Relaxed point defects in PdSi (Pnma)

Each is one defect in a periodic cell, named by the atoms that it adds and removes. Nearby atoms may have rearranged, and its site needn't be the most stable one. Unless it was free, the lattice is the bulk crystal's, which may come from another functional.

Sn in place of one Si atom (Pd32Si31Sn), relaxed in r2SCAN:
64
Lattice="-5.582 6.9017 -6.1317 5.582 6.9017 -6.1317 0 13.8034 -24.5268" pbc="T T T"
Si 0.985 25.007 -33.29
Pd -2.81 23.272 -32.572
Pd 2.777 23.294 -32.564
Pd -0.015 23.296 -31.834
Si -1.769 21.569 -31.138
Si 3.754 21.569 -31.118
Pd 0.059 21.571 -29.493
Si 4.558 19.809 -28.054
Si -0.953 19.86 -28.019
Si 0.983 18.121 -27.144
Pd -2.743 19.746 -26.388
Pd 2.763 19.839 -26.415
Pd -0.016 16.396 -25.71
Pd 0.003 19.849 -25.684
Si 3.733 18.075 -24.951
Si -1.79 18.075 -24.942
Si -3.759 16.394 -24.086
Si 1.809 16.38 -24.094
Pd -0.012 14.668 -23.419
Pd 0.034 18.122 -23.358
Pd 2.908 14.668 -22.712
Pd -2.769 14.668 -22.627
Si -1.023 16.43 -21.921
Si -4.587 14.669 -21.006
Sn 0.996 14.669 -20.938
Pd -2.82 16.4 -20.283
Pd 2.84 16.493 -20.256
Pd -0.082 12.78 -19.492
Pd -0.083 16.557 -19.49
Si 3.777 14.669 -18.854
Si -1.803 14.669 -18.84
Si 1.797 12.927 -17.954
Si -3.761 12.946 -17.941
Pd 0.02 11.168 -17.196
Pd 0.015 14.668 -17.243
Pd -2.767 11.211 -16.499
Pd 2.813 11.229 -16.492
Si -0.954 9.477 -15.756
Si -0.972 12.936 -15.784
Si -4.598 11.232 -14.896
Si 0.984 11.216 -14.881
Si 0.973 14.668 -14.904
Pd -2.805 12.943 -14.169
Pd 2.771 12.965 -14.178
Pd 0.003 9.489 -13.421
Pd -0.015 12.94 -13.446
Si -1.79 11.262 -12.678
Si 3.733 11.262 -12.687
Si -3.785 9.508 -11.822
Si 1.821 9.489 -11.809
Pd 0.016 7.767 -11.094
Pd 0.034 11.216 -11.094
Pd -2.782 7.766 -10.391
Pd 2.818 7.766 -10.366
Si -0.978 6.05 -9.651
Si -0.979 9.483 -9.651
Si 0.984 7.766 -8.759
Pd -0.015 6.041 -7.307
Si 1.823 6.041 -5.69
Si -3.773 6.054 -5.699
Pd 0.02 4.363 -4.931
Pd -2.767 4.32 -4.235
Pd 2.812 4.305 -4.227
Si -0.972 2.596 -3.521
